Relaxed structures: K2VFCl4

One point defect at a time was put into K2VFCl4: F vacancy; K vacancy; V vacancy. The perfect cell has 32 atoms. Its lattice was held, and the atoms relaxed.

K2VFCl4 (P4/mmm), spin-polarized, relaxed in r2SCAN:
{"group": "P4/mmm", "cell": {"a": 7.262, "c": 3.883}, "sites": [["Cl", "4j", 0.2324, 0.2324, 0], ["F", "1b", 0, 0, 0.5], ["K", "2e", 0, 0.5, 0.5], ["V", "1a", 0, 0, 0]]}

K2VFCl4 (P4/mmm), spin-polarized, relaxed in PBEsol:
{"group": "P4/mmm", "cell": {"a": 7.183, "c": 3.868}, "sites": [["Cl", "4j", 0.2325, 0.2325, 0], ["F", "1b", 0, 0, 0.5], ["K", "2e", 0, 0.5, 0.5], ["V", "1a", 0, 0, 0]]}

A neutral F vacancy in K2VFCl4 (P4/mmm), 32-atom cell, spin-polarized, relaxed in r2SCAN:
{"group": "I4/mmm", "cell": {"a": 10.269, "c": 15.534}, "sites": [["Cl", "16n", 0, 0.2298, 0.1191], ["Cl", "16n", 0, 0.2342, 0.3747], ["F", "2b", 0, 0, 0.5], ["F", "4e", 0, 0, 0.2555], ["K", "8f", 0.25, 0.25, 0.25], ["K", "8h", 0.2454, 0.2454, 0.5], ["V", "4e", 0, 0, 0.136], ["V", "4e", 0, 0, 0.3776]]}

A neutral F vacancy in K2VFCl4 (P4/mmm), 32-atom cell, spin-polarized, relaxed in PBEsol:
{"group": "I4/mmm", "cell": {"a": 10.159, "c": 15.473}, "sites": [["Cl", "16n", 0, 0.2294, 0.1186], ["Cl", "16n", 0, 0.2343, 0.3744], ["F", "2b", 0, 0, 0.5], ["F", "4e", 0, 0, 0.255], ["K", "8f", 0.25, 0.25, 0.25], ["K", "8h", 0.2447, 0.2447, 0.5], ["V", "4e", 0, 0, 0.1358], ["V", "4e", 0, 0, 0.3775]]}

A neutral K vacancy in K2VFCl4 (P4/mmm), 32-atom cell, spin-polarized, relaxed in r2SCAN:
{"group": "Fmmm", "cell": {"a": 14.523, "b": 14.523, "c": 15.534}, "sites": [["Cl", "32p", 0.1319, 0.1147, 0.3732], ["Cl", "32p", 0.1395, 0.1155, 0.1242], ["F", "8d", 0.25, 0, 0.25], ["F", "8g", 0.2444, 0, 0.5], ["K", "4b", 0, 0, 0.5], ["K", "8e", 0.25, 0.25, 0], ["K", "8f", 0.25, 0.25, 0.25], ["K", "8i", 0, 0, 0.2363], ["V", "16n", 0.2485, 0, 0.3752]]}

A neutral K vacancy in K2VFCl4 (P4/mmm), 32-atom cell, spin-polarized, relaxed in PBEsol:
{"group": "Fmmm", "cell": {"a": 14.367, "b": 14.367, "c": 15.473}, "sites": [["Cl", "32p", 0.1317, 0.1148, 0.3735], ["Cl", "32p", 0.1393, 0.1161, 0.1246], ["F", "8d", 0.25, 0, 0.25], ["F", "8g", 0.2459, 0, 0.5], ["K", "4b", 0, 0, 0.5], ["K", "8e", 0.25, 0.25, 0], ["K", "8f", 0.25, 0.25, 0.25], ["K", "8i", 0, 0, 0.2366], ["V", "16n", 0.2488, 0, 0.3754]]}

A neutral V vacancy in K2VFCl4 (P4/mmm), 32-atom cell, spin-polarized, relaxed in r2SCAN:
{"group": "I4/mmm", "cell": {"a": 10.269, "c": 15.534}, "sites": [["Cl", "8i", 0, 0.2785, 0], ["Cl", "8j", 0, 0.2235, 0.5], ["Cl", "16n", 0, 0.226, 0.2627], ["F", "4e", 0, 0, 0.1419], ["F", "4e", 0, 0, 0.3795], ["K", "16m", 0.2306, 0.2306, 0.1169], ["V", "2b", 0, 0, 0.5], ["V", "4e", 0, 0, 0.2523]]}

A neutral V vacancy in K2VFCl4 (P4/mmm), 32-atom cell, spin-polarized, relaxed in PBEsol:
{"group": "I4/mmm", "cell": {"a": 10.159, "c": 15.473}, "sites": [["Cl", "8i", 0, 0.2847, 0], ["Cl", "8j", 0, 0.2235, 0.5], ["Cl", "16n", 0, 0.2275, 0.2625], ["F", "4e", 0, 0, 0.142], ["F", "4e", 0, 0, 0.3781], ["K", "16m", 0.2282, 0.2282, 0.1178], ["V", "2b", 0, 0, 0.5], ["V", "4e", 0, 0, 0.2535]]}
